Relaxed structures from a DFT study of a free-standing 0.75 nm diameter [100] nanowire of TiSi2 (Fddd); with a the shortest axis and c the longest, 15 atoms per repeat

They can include metastable forms, forms that only their symmetry keeps from distorting, and reference structures, such as a clean host or a free molecule. Many lattices were held, and may come from another functional.

A wire (10 Si and 5 Ti atoms), relaxed in PBEsol:
15
Lattice="4.7813 0 0 0 18.3 0 0 -9.15 15.8483" pbc="T F F"
Si 1.296 3.413 4.906
Si 3.624 4.53 5.653
Ti 1.147 5.822 5.804
Si 3.479 6.982 5.787
Si 0.133 2.486 6.779
Ti 2.467 3.473 7.635
Si 0.039 4.675 7.828
Si 2.466 6.159 7.88
Ti 0.072 7.229 7.931
Si 2.766 1.223 9.07
Ti 0.369 2.448 9.258
Ti 3.782 5.553 9.901
Si 1.368 4.624 9.968
Si 1.493 6.944 10.042
Si 2.947 3.064 10.421

A wire (10 Si and 5 Ti atoms), relaxed in PBEsol:
15
Lattice="4.7813 0 0 0 18.3 0 0 -9.15 15.8483" pbc="T F F"
Si 1.221 3.397 4.956
Si 3.619 4.541 5.673
Ti 1.146 5.82 5.783
Si 3.468 6.994 5.759
Si 0.102 2.419 6.835
Ti 2.46 3.459 7.633
Si 0.041 4.652 7.816
Si 2.474 6.15 7.856
Ti 0.078 7.211 7.897
Si 2.811 1.231 9.1
Ti 0.4 2.461 9.292
Si 1.39 4.652 9.945
Ti 3.8 5.574 9.887
Si 1.516 6.97 10.006
Si 2.968 3.094 10.425

A wire (10 Si and 5 Ti atoms), relaxed in r2SCAN:
15
Lattice="4.7813 0 0 0 18.3 0 0 -9.15 15.8483" pbc="T F F"
Si 1.638 3.273 4.811
Si 3.578 4.468 5.543
Si 3.483 6.856 5.742
Ti 1.122 5.664 5.818
Si 0.242 2.753 6.658
Ti 2.537 3.483 7.714
Si 0.065 4.744 7.89
Si 2.452 6.193 7.882
Ti 0.061 7.272 7.883
Si 2.66 1.258 9.157
Ti 0.286 2.445 9.244
Ti 3.735 5.563 9.915
Si 1.423 6.941 10.05
Si 1.319 4.626 10.051
Si 2.891 3.086 10.505
